Relaxed point defects in AgGeSiP3 (Cm)

Each is one defect in a periodic cell, named by the atoms that it adds and removes. Nearby atoms may have rearranged, and its site needn't be the most stable one. Unless it was free, the lattice is the bulk crystal's, which may come from another functional.

One Ag vacancy (Ag7Ge8P24Si8), relaxed in r2SCAN:
47
Lattice="2.4431 7.5069 -5.0482 0 -15.0137 0 -10.2999 0 -5.0329" pbc="T T T"
Ag -7.873 -3.865 -10.04
Ag -7.873 3.865 -10.04
P -8.479 -9.146 -8.706
P -8.479 -5.868 -8.706
P -8.518 -1.922 -8.645
P -8.518 1.922 -8.645
P -5.167 -9.379 -7.192
P -5.167 -5.635 -7.192
P -5.168 -1.875 -7.183
P -5.168 1.875 -7.183
Si -7.409 -9.379 -6.793
Si -7.409 -5.635 -6.793
Si -7.399 -1.847 -6.74
Si -7.399 1.847 -6.74
P -7.886 -11.265 -5.519
P -7.875 -7.507 -5.505
P -1.488 -5.633 -5.508
P -7.886 -3.749 -5.519
P -1.495 -1.873 -5.497
P -8.003 0 -5.5
P -1.495 1.873 -5.497
P -1.488 5.633 -5.508
Ag -3.916 -9.384 -5.071
Ag -3.916 -5.63 -5.071
Ag -3.925 -1.88 -5.057
Ag -3.925 1.88 -5.057
Ag 2.434 0 -5.039
P -4.592 -11.251 -3.588
P -4.59 -7.507 -3.595
P -4.592 -3.763 -3.588
P -4.598 0 -3.596
Ge -6.879 -11.259 -3.378
Ge -0.443 -9.377 -3.38
Ge -6.872 -7.507 -3.372
Ge -0.443 -5.637 -3.38
Ge -6.879 -3.755 -3.378
Ge -6.895 0 -3.415
Ge -0.5 -1.845 -3.345
Ge -0.5 1.845 -3.345
P -1.206 -11.26 -2.138
P -1.227 -7.507 -2.147
P -1.206 -3.754 -2.138
P -1.163 0 -2.03
Si -3.437 -11.256 -1.708
Si -3.449 -7.507 -1.71
Si -3.437 -3.757 -1.708
Si -3.412 0 -1.727
